Relaxed structures: Pnma P2O5(100) on R-3c Al2O3(01-12)

2 cells of P2O5(100) on 3 of Al2O3(01-12), with [010] along [01-1-1]; the film is strained by +4.6% and +0.4% in the plane and −2.1% along its normal. The learned potential PET-MAD placed the film on the substrate, for up to three pairs of terminations. DFT then relaxed up to 6 Å on each side of the interface, with the rest of the substrate held and the rest of the film rigid, and the same atoms of each slab alone.

The interface (60 Al, 170 O and 32 P atoms), relaxed in r2SCAN+rVV10:
262
Lattice="0 5.1145 0 -14.2472 0 0 0 0 50.4" pbc="T T F"
O -11.106 1.017 7.12
O -6.357 1.017 7.12
O -1.608 1.017 7.12
O -10.264 3.575 7.122
O -5.515 3.575 7.122
O -0.766 3.575 7.122
Al -9.633 0.123 7.529
Al -4.884 0.123 7.529
Al -0.135 0.123 7.529
Al -11.737 2.68 7.529
Al -6.988 2.68 7.529
Al -2.239 2.68 7.529
O -13.317 1.597 8.035
O -8.568 1.597 8.035
O -3.819 1.597 8.035
O -12.803 4.154 8.035
O -8.053 4.154 8.035
O -3.304 4.154 8.035
Al -11.89 0.474 8.81
Al -7.141 0.474 8.81
Al -2.392 0.474 8.81
Al -14.229 3.032 8.811
Al -9.48 3.032 8.811
Al -4.731 3.032 8.811
O -11.137 2.291 9.26
O -6.388 2.291 9.26
O -1.639 2.291 9.26
O -10.233 4.849 9.26
O -5.484 4.849 9.26
O -0.735 4.849 9.26
O -12.609 0.562 10.536
O -7.86 0.562 10.536
O -3.111 0.562 10.536
O -13.511 3.118 10.537
O -8.762 3.118 10.537
O -4.013 3.118 10.537
Al -11.872 2.348 10.922
Al -7.122 2.348 10.922
Al -2.373 2.348 10.922
Al -9.499 4.905 10.923
Al -4.75 4.905 10.923
Al -0.001 4.905 10.923
O -10.418 1.233 11.63
O -5.669 1.233 11.63
O -0.92 1.233 11.63
O -10.953 3.791 11.63
O -6.203 3.791 11.63
O -1.454 3.791 11.63
Al -11.873 0.119 12.338
Al -7.124 0.119 12.338
Al -2.374 0.119 12.338
Al -9.498 2.676 12.338
Al -4.749 2.676 12.338
Al 0 2.676 12.338
O -12.6 1.909 12.693
O -7.851 1.909 12.693
O -3.102 1.909 12.693
O -13.52 4.466 12.693
O -8.771 4.466 12.693
O -4.022 4.466 12.693
O -11.145 0.206 14.039
O -6.396 0.206 14.039
O -1.647 0.206 14.039
O -10.225 2.763 14.039
O -5.476 2.763 14.039
O -0.727 2.763 14.039
Al -11.873 1.996 14.394
Al -7.124 1.996 14.394
Al -2.374 1.996 14.394
Al -9.498 4.553 14.394
Al -4.749 4.553 14.394
Al 0 4.553 14.394
O -13.327 0.881 15.102
O -8.578 0.881 15.102
O -3.829 0.881 15.102
O -12.793 3.438 15.102
O -8.044 3.438 15.102
O -3.295 3.438 15.102
Al -9.498 2.323 15.81
Al -4.749 2.323 15.81
Al 0 2.323 15.81
Al -11.873 4.881 15.81
Al -7.124 4.881 15.81
Al -2.374 4.881 15.81
O -11.145 1.556 16.165
O -6.396 1.556 16.165
O -1.647 1.556 16.165
O -10.225 4.114 16.165
O -5.476 4.114 16.165
O -0.727 4.114 16.165
O -13.52 2.411 17.51
O -8.771 2.411 17.51
O -4.022 2.411 17.51
O -12.6 4.968 17.51
O -7.851 4.968 17.51
O -3.102 4.968 17.51
Al -11.873 1.643 17.866
Al -7.124 1.643 17.866
Al -2.374 1.643 17.866
Al -9.498 4.201 17.866
Al -4.749 4.201 17.866
Al 0 4.201 17.866
O -10.417 0.53 18.555
O -5.668 0.529 18.563
O -0.925 0.528 18.564
O -10.951 3.084 18.557
O -6.201 3.085 18.566
O -1.459 3.083 18.56
Al -9.503 1.969 19.279
Al -4.755 1.97 19.283
Al -0.001 1.967 19.277
Al -11.875 4.524 19.264
Al -7.127 4.53 19.27
Al -2.378 4.524 19.268
O -13.521 3.752 19.648
O -12.604 1.204 19.653
O -7.855 1.204 19.657
O -3.115 1.2 19.673
O -8.76 3.756 19.659
O -4.016 3.753 19.67
O -11.133 4.578 20.914
O -6.378 4.602 20.937
O -1.65 4.571 20.933
O -10.22 2.029 20.956
O -5.493 2.037 20.966
O -0.744 2.03 20.957
Al -11.877 1.293 21.374
Al -7.165 1.306 21.381
Al -2.4 1.292 21.392
Al -14.235 3.82 21.371
Al -9.494 3.827 21.383
Al -4.743 3.84 21.388
O -13.334 0.143 22.081
O -8.568 0.162 22.123
O -12.818 2.729 22.126
O -8.054 2.742 22.144
O -3.847 0.165 22.16
O -3.328 2.726 22.174
Al -11.761 4.205 22.623
Al -7.015 4.211 22.62
Al -2.258 4.196 22.631
Al -4.891 1.647 22.721
Al -0.099 1.609 22.707
Al -9.63 1.637 22.772
O -11.147 0.75 23.045
O -1.65 0.744 23.065
O -6.39 0.764 23.118
O -10.288 3.333 23.081
O -5.547 3.326 23.111
O -0.803 3.305 23.12
O -13.678 1.294 24.474
O -8.858 1.461 24.564
O -4.195 1.553 25.248
P -7.956 1.529 25.685
P -0.119 1.617 25.703
O -1.683 1.707 25.742
O -7.051 2.832 25.771
O -7.009 0.274 25.861
O -13.925 3.054 26.206
P -3.154 1.543 26.253
O -11.297 1.581 26.351
P -6.768 4.082 26.741
O -5.188 4.082 26.732
O -14.095 0.484 26.766
O -3.059 0.191 27.118
O -8.753 1.568 27.062
O -3.187 2.762 27.297
P -10.311 1.583 27.405
P -13.889 4.144 27.356
O -12.327 4.16 27.608
P -3.949 4.098 27.721
O -7.479 4.053 28.001
O -10.302 0.279 28.335
O -10.298 2.898 28.316
O -0.582 3.883 28.422
P -11.199 4.142 28.701
O -12.797 1.592 28.999
O -5.694 1.602 28.955
O -4.18 4.2 29.143
O -11.61 4.133 30.099
P -6.168 1.577 30.324
P -13.302 1.579 30.366
O -14.197 0.307 30.649
O -7.073 0.307 30.649
O -9.721 1.601 30.739
O -2.598 1.601 30.739
O -14.215 2.818 30.691
O -7.091 2.818 30.691
O -12.242 1.56 31.517
O -5.118 1.56 31.517
P -7.128 4.136 31.586
P -0.005 4.136 31.586
P -10.684 1.572 31.813
P -3.561 1.572 31.813
O -8.686 4.113 31.881
O -1.562 4.113 31.881
O -10.649 0.255 32.711
O -3.526 0.255 32.711
O -10.635 2.856 32.748
O -3.512 2.856 32.748
O -13.288 4.162 32.659
O -6.165 4.162 32.659
P -9.733 4.126 33.049
P -2.61 4.126 33.049
O -7.977 1.582 33.413
O -0.853 1.582 33.413
O -9.229 4.137 34.416
O -2.105 4.137 34.416
P -7.471 1.606 34.777
P -0.347 1.606 34.777
O -13.679 0.363 35.119
O -6.555 0.363 35.119
O -13.697 2.878 35.073
O -6.574 2.878 35.073
O -11.039 1.558 35.16
O -3.916 1.558 35.16
O -8.52 1.612 35.943
O -1.396 1.612 35.943
P -13.648 4.158 36.013
P -6.525 4.158 36.013
P -10.078 1.587 36.236
P -2.954 1.587 36.236
O -12.091 4.17 36.305
O -4.968 4.17 36.305
O -10.116 2.908 37.129
O -2.992 2.908 37.129
O -7.486 4.137 37.09
O -0.363 4.137 37.09
O -10.139 0.301 37.169
O -3.015 0.301 37.169
P -11.037 4.148 37.473
P -3.914 4.148 37.473
O -12.771 1.597 37.87
O -5.647 1.597 37.87
O -11.529 4.133 38.844
O -4.405 4.133 38.844
P -13.279 1.599 39.234
P -6.156 1.599 39.234
O -14.192 0.34 39.539
O -7.068 0.34 39.539
O -14.191 2.858 39.541
O -7.067 2.858 39.541
O -9.753 1.602 39.641
O -2.629 1.602 39.641
O -12.256 1.594 40.433
O -5.133 1.594 40.433
P -7.167 4.157 40.47
P -0.043 4.157 40.47
P -10.701 1.602 40.732
P -3.577 1.602 40.732
O -8.743 4.158 40.674
O -1.62 4.158 40.674
O -13.426 4.159 41.626
O -6.302 4.159 41.626
O -10.629 0.323 41.683
O -3.506 0.323 41.683
O -10.637 2.885 41.678
O -3.513 2.885 41.678
P -9.7 4.158 41.95
P -2.576 4.158 41.95
O -9.089 4.153 43.253
O -1.966 4.153 43.253

The strained slab of Pnma P2O5(100) alone (80 O and 32 P atoms), relaxed in r2SCAN+rVV10:
112
Lattice="0 5.1145 0 -14.2472 0 0 0 0 32" pbc="T T F"
O -8.209 1.585 6.668
O -1.085 1.585 6.668
P -7.591 1.585 7.966
P -0.468 1.585 7.966
O -13.785 0.306 8.238
O -6.661 0.307 8.238
O -13.783 2.862 8.238
O -6.659 2.862 8.238
O -11 1.586 8.299
O -3.876 1.585 8.299
O -8.551 1.585 9.242
O -1.427 1.585 9.242
P -13.714 4.141 9.184
P -6.591 4.142 9.184
P -10.127 1.587 9.448
P -3.003 1.587 9.449
O -12.16 4.145 9.49
O -5.037 4.145 9.49
O -7.535 4.14 10.28
O -0.411 4.139 10.28
O -10.224 0.29 10.38
O -3.101 0.29 10.38
O -10.222 2.887 10.375
O -3.098 2.887 10.376
P -11.136 4.144 10.686
P -4.013 4.144 10.686
O -12.878 1.603 11.065
O -5.754 1.603 11.065
O -11.647 4.145 12.05
O -4.523 4.145 12.05
P -13.374 1.59 12.434
P -6.25 1.589 12.435
O -7.153 0.322 12.738
O -0.029 0.322 12.738
O -9.801 1.615 12.829
O -2.678 1.615 12.829
O -7.171 2.832 12.78
O -0.048 2.832 12.78
O -12.322 1.574 13.606
O -5.198 1.574 13.606
P -7.208 4.151 13.675
P -0.085 4.151 13.675
P -10.764 1.587 13.902
P -3.641 1.587 13.902
O -8.766 4.127 13.97
O -1.642 4.127 13.97
O -13.368 4.177 14.748
O -6.245 4.177 14.748
O -10.729 0.27 14.8
O -3.605 0.27 14.8
O -10.715 2.871 14.838
O -3.592 2.871 14.838
P -9.813 4.14 15.138
P -2.689 4.14 15.138
O -8.056 1.597 15.502
O -0.933 1.597 15.502
O -9.309 4.151 16.505
O -2.185 4.151 16.505
P -7.551 1.62 16.866
P -0.427 1.62 16.866
O -13.759 0.378 17.208
O -6.635 0.378 17.208
O -11.119 1.572 17.25
O -3.996 1.572 17.25
O -13.777 2.892 17.162
O -6.654 2.892 17.162
O -8.6 1.626 18.033
O -1.476 1.626 18.033
P -13.728 4.172 18.103
P -6.605 4.172 18.103
P -10.158 1.601 18.325
P -3.034 1.601 18.325
O -12.171 4.184 18.394
O -5.048 4.184 18.394
O -10.196 2.923 19.218
O -3.072 2.923 19.218
O -7.566 4.151 19.18
O -0.442 4.151 19.18
O -10.219 0.316 19.258
O -3.095 0.316 19.258
P -11.117 4.163 19.562
P -3.994 4.163 19.562
O -12.851 1.611 19.96
O -5.727 1.611 19.96
O -11.609 4.147 20.933
O -4.485 4.147 20.933
P -13.359 1.614 21.323
P -6.235 1.614 21.323
O -7.148 0.354 21.628
O -0.025 0.354 21.628
O -7.147 2.873 21.631
O -0.023 2.873 21.631
O -9.833 1.617 21.73
O -2.709 1.617 21.73
O -12.336 1.609 22.522
O -5.213 1.609 22.522
P -7.247 4.171 22.56
P -0.123 4.171 22.56
P -10.781 1.616 22.821
P -3.657 1.616 22.821
O -8.823 4.173 22.763
O -1.7 4.173 22.763
O -13.506 4.173 23.715
O -6.382 4.173 23.715
O -10.709 0.337 23.772
O -3.586 0.337 23.772
O -10.717 2.9 23.768
O -3.593 2.9 23.768
P -9.78 4.172 24.039
P -2.656 4.172 24.039
O -9.169 4.167 25.342
O -2.046 4.167 25.342
